Relaxed structures: CuIn4AlSe8

The amount of S in CuIn4AlSe8 was varied, by putting it in place of one Se atom (next to 1 Al and 2 In) in cells of 28 and 14 atoms. In each cell the atoms and the lattice relaxed.

CuIn4AlSe8 (P-42m), relaxed in PBEsol (Quantum ESPRESSO):
{"group": "P-42m", "cell": {"a": 5.767, "c": 11.142}, "sites": [["Al", "1b", 0.5, 0.5, 0.5], ["Cu", "1a", 0, 0, 0], ["In", "4m", 0, 0.5, 0.2443], ["Se", "4n", 0.2401, 0.2401, 0.3965], ["Se", "4n", 0.2578, 0.2578, 0.8956]]}

CuIn4AlSe8 (P-42m), relaxed in BEEF-vdW (VASP):
{"group": "P-42m", "cell": {"a": 5.938, "c": 11.5}, "sites": [["Al", "1b", 0.5, 0.5, 0.5], ["Cu", "1a", 0, 0, 0], ["In", "4m", 0, 0.5, 0.2466], ["Se", "4n", 0.247, 0.247, 0.3961], ["Se", "4n", 0.2538, 0.2538, 0.8894]]}

CuIn4AlSe8 (P-42m), relaxed in optB88-vdW (SIESTA):
{"group": "P-42m", "cell": {"a": 5.88, "c": 11.32}, "sites": [["Al", "1b", 0.5, 0.5, 0.5], ["Cu", "1a", 0, 0, 0], ["In", "4m", 0, 0.5, 0.2438], ["Se", "4n", 0.2402, 0.2402, 0.3975], ["Se", "4n", 0.2611, 0.2611, 0.8966]]}

S substituting for Se (next to 1 Al and 2 In) in CuIn4AlSe8 (P-42m), 6.25% S, relaxed in HSE06 (our DFT code):
28
Lattice="-5.8232 5.8232 0 -5.8394 -5.8394 0.0128 5.819 -0.0042 11.3237" pbc="T T T"
Cu -5.84 -0.017 0.013
Se -4.356 -1.492 1.303
Se -7.315 1.468 1.303
Se -1.453 1.479 1.316
Se -4.344 4.37 1.316
In -5.807 -2.933 2.848
In -8.756 0.016 2.848
In -2.91 -0.008 2.808
In -5.832 2.914 2.808
S -4.311 -4.311 4.406
Se -7.276 -1.453 4.502
Se -1.459 -1.459 4.491
Se -4.393 1.43 4.477
Al -2.961 -2.961 5.629
Al -2.918 2.905 5.671
Se -1.482 -4.417 6.849
Se -4.417 -1.482 6.849
Se 1.421 -1.438 6.849
Se -1.438 1.421 6.849
In -0.029 -2.928 8.508
In -2.928 -0.029 8.508
In 2.898 -0.009 8.533
In -0.009 2.898 8.533
Se -1.499 -1.499 10.041
Se -4.368 1.455 10.021
Se 1.465 1.465 10.061
Se -1.487 4.336 10.051
Cu -5.839 -0.016 11.33

S substituting for Se (next to 1 Al and 2 In) in CuIn4AlSe8 (P-42m), 6.25% S, relaxed in PBEsol (Quantum ESPRESSO):
28
Lattice="-5.7531 5.7531 0 -5.77 -5.77 0.0104 5.7514 -0.0017 11.0785" pbc="T T T"
Cu -5.77 -0.017 0.013
Se -4.278 -1.503 1.169
Se -7.256 1.475 1.169
Se -1.463 1.489 1.183
Se -4.264 4.29 1.183
In -2.876 -0.009 2.714
In -5.762 2.877 2.714
In -5.738 -2.899 2.755
In -8.652 0.015 2.755
S -4.3 -4.3 4.332
Se -7.147 -1.394 4.426
Se -1.401 -1.401 4.414
Se -4.383 1.371 4.403
Al -2.924 -2.924 5.507
Al -2.883 2.87 5.548
Se -1.42 -4.404 6.677
Se -4.404 -1.42 6.677
Se 1.364 -1.374 6.675
Se -1.374 1.364 6.675
In -0.027 -2.889 8.353
In -2.889 -0.027 8.353
In 2.864 -0.007 8.379
In -0.007 2.864 8.379
Se -1.505 -1.505 9.927
Se -4.287 1.466 9.903
Se 1.476 1.476 9.947
Se -1.492 4.261 9.937
Cu -5.767 -0.014 11.083

S substituting for Se (next to 1 Al and 2 In) in CuIn4AlSe8 (P-42m), 6.25% S, relaxed in r2SCAN (our DFT code):
28
Lattice="-5.818 5.818 0 -5.834 -5.834 0.0109 5.8154 -0.0026 11.2584" pbc="T T T"
Cu -5.835 -0.017 0.013
Se -4.357 -1.488 1.252
Se -7.306 1.461 1.252
Se -1.448 1.475 1.264
Se -4.343 4.37 1.264
In -5.802 -2.931 2.813
In -8.749 0.016 2.813
In -2.908 -0.008 2.771
In -5.826 2.91 2.771
S -4.314 -4.314 4.382
Se -4.393 1.425 4.448
Se -1.454 -1.454 4.46
Se -7.265 -1.447 4.472
Al -2.957 -2.957 5.596
Al -2.915 2.903 5.637
Se -1.474 -4.415 6.81
Se -4.415 -1.474 6.81
Se 1.418 -1.429 6.809
Se -1.429 1.418 6.809
In -0.027 -2.923 8.476
In -2.923 -0.027 8.476
In 2.897 -0.007 8.502
In -0.007 2.897 8.502
Se -1.492 -1.492 10.025
Se -4.365 1.453 10.003
Se 1.462 1.462 10.046
Se -1.479 4.339 10.035
Cu -5.831 -0.013 11.262

S substituting for Se (next to 1 Al and 2 In) in CuIn4AlSe8 (P-42m), 6.25% S, relaxed in BEEF-vdW (VASP):
28
Lattice="-5.9191 5.9191 0 -5.9359 -5.9359 0.0139 5.914 -0.0051 11.4416" pbc="T T T"
Cu -5.936 -0.017 0.022
Se -4.422 -1.523 1.282
Se -7.442 1.497 1.282
Se -1.48 1.505 1.293
Se -4.414 4.439 1.293
In -2.957 -0.009 2.833
In -5.928 2.962 2.833
In -5.903 -2.982 2.874
In -8.901 0.016 2.874
S -4.381 -4.381 4.47
Se -4.47 1.449 4.543
Se -7.394 -1.475 4.57
Se -1.481 -1.481 4.558
Al -3.013 -3.013 5.685
Al -2.968 2.951 5.731
Se -1.504 -4.493 6.901
Se -4.493 -1.504 6.901
Se 1.441 -1.459 6.901
Se -1.459 1.441 6.901
In -0.03 -2.976 8.602
In -2.976 -0.03 8.602
In 2.944 -0.008 8.627
In -0.008 2.944 8.627
Se -1.527 -1.527 10.184
Se -4.436 1.483 10.161
Se 1.491 1.491 10.204
Se -1.517 4.402 10.191
Cu -5.936 -0.017 11.44

S substituting for Se (next to 1 Al and 2 In) in CuIn4AlSe8 (P-42m), 6.25% S, relaxed in optB88-vdW (SIESTA):
28
Lattice="-5.8653 5.8653 0 -5.8808 -5.8808 0.0075 5.8657 0.0004 11.2485" pbc="T T T"
Cu -5.886 -0.02 0.017
Se -4.339 -1.553 1.174
Se -7.419 1.526 1.174
Se -1.509 1.539 1.188
Se -4.327 4.356 1.188
In -2.932 -0.007 2.747
In -5.872 2.934 2.747
In -5.845 -2.959 2.792
In -8.824 0.02 2.792
S -4.398 -4.398 4.431
Se -7.283 -1.418 4.499
Se -1.431 -1.431 4.489
Se -4.464 1.401 4.48
Al -2.982 -2.982 5.59
Al -2.935 2.93 5.631
Se -1.442 -4.484 6.766
Se -4.484 -1.442 6.766
Se 1.395 -1.395 6.76
Se -1.395 1.395 6.76
In -0.022 -2.938 8.484
In -2.938 -0.022 8.484
In 2.924 -0.003 8.512
In -0.003 2.924 8.512
Se -1.554 -1.554 10.089
Se -4.343 1.522 10.064
Se 1.522 1.522 10.111
Se -1.539 4.326 10.099
Cu -5.874 -0.009 11.244

S substituting for Se (next to 1 Al and 2 In) in CuIn4AlSe8 (P-42m), 12.5% S, relaxed in HSE06 (our DFT code):
14
Lattice="5.8192 0.0162 -0.0121 0.0162 5.8192 -0.0121 -0.0232 -0.0232 11.2978" pbc="T T T"
Cu 5.831 5.831 -0.024
Se 4.362 1.491 1.308
Se 1.491 4.362 1.308
In 2.906 0.032 2.829
In 0.032 2.906 2.829
S 1.52 1.52 4.383
Se 4.378 4.378 4.479
Al 2.871 2.871 5.6
Se 4.356 1.407 6.799
Se 1.407 4.356 6.799
In 5.791 2.897 8.468
In 2.897 5.791 8.468
Se 1.45 1.45 10.004
Se 4.322 4.322 10.003

S substituting for Se (next to 1 Al and 2 In) in CuIn4AlSe8 (P-42m), 12.5% S, relaxed in PBEsol (Quantum ESPRESSO):
14
Lattice="5.7485 0.0169 -0.0097 0.0169 5.7485 -0.0097 -0.0187 -0.0187 11.0582" pbc="T T T"
Cu 5.762 5.762 -0.018
Se 4.28 1.501 1.179
Se 1.501 4.28 1.179
In 2.868 0.031 2.74
In 0.031 2.868 2.74
S 1.462 1.462 4.315
Se 4.365 4.365 4.409
Al 2.838 2.838 5.486
Se 4.352 1.353 6.634
Se 1.353 4.352 6.634
In 5.724 2.869 8.322
In 2.869 5.724 8.322
Se 1.463 1.463 9.894
Se 4.25 4.25 9.899

S substituting for Se (next to 1 Al and 2 In) in CuIn4AlSe8 (P-42m), 12.5% S, relaxed in r2SCAN (our DFT code):
14
Lattice="5.8135 0.0157 -0.0104 0.0157 5.8135 -0.0104 -0.0201 -0.0201 11.231" pbc="T T T"
Cu 5.825 5.825 -0.02
Se 4.359 1.485 1.259
Se 1.485 4.359 1.259
In 2.901 0.031 2.795
In 0.031 2.901 2.795
S 1.512 1.512 4.361
Se 4.378 4.378 4.45
Al 2.869 2.869 5.569
Se 4.361 1.405 6.761
Se 1.405 4.361 6.761
In 5.789 2.898 8.438
In 2.898 5.789 8.438
Se 1.448 1.448 9.988
Se 4.325 4.325 9.989

S substituting for Se (next to 1 Al and 2 In) in CuIn4AlSe8 (P-42m), 12.5% S, relaxed in BEEF-vdW (VASP):
14
Lattice="5.9132 0.0168 -0.0126 0.0168 5.9132 -0.0126 -0.0244 -0.0244 11.4174" pbc="T T T"
Cu 5.926 5.926 -0.026
Se 4.429 1.521 1.287
Se 1.521 4.429 1.287
In 2.955 0.034 2.855
In 0.034 2.955 2.855
S 1.545 1.545 4.445
Se 4.45 4.45 4.546
Al 2.913 2.913 5.656
Se 4.428 1.425 6.851
Se 1.425 4.428 6.851
In 5.883 2.943 8.562
In 2.943 5.883 8.562
Se 1.477 1.477 10.146
Se 4.388 4.388 10.145

S substituting for Se (next to 1 Al and 2 In) in CuIn4AlSe8 (P-42m), 12.5% S, relaxed in optB88-vdW (SIESTA):
14
Lattice="5.8592 0.0156 -0.0072 0.0156 5.8592 -0.0072 -0.0142 -0.0142 11.2178" pbc="T T T"
Cu 5.872 5.872 -0.012
Se 4.342 1.549 1.187
Se 1.549 4.342 1.187
In 2.919 0.035 2.778
In 0.035 2.919 2.778
S 1.475 1.475 4.413
Se 4.447 4.447 4.484
Al 2.892 2.892 5.566
Se 4.445 1.385 6.714
Se 1.385 4.445 6.714
In 5.842 2.93 8.448
In 2.93 5.842 8.448
Se 1.518 1.518 10.049
Se 4.317 4.317 10.054
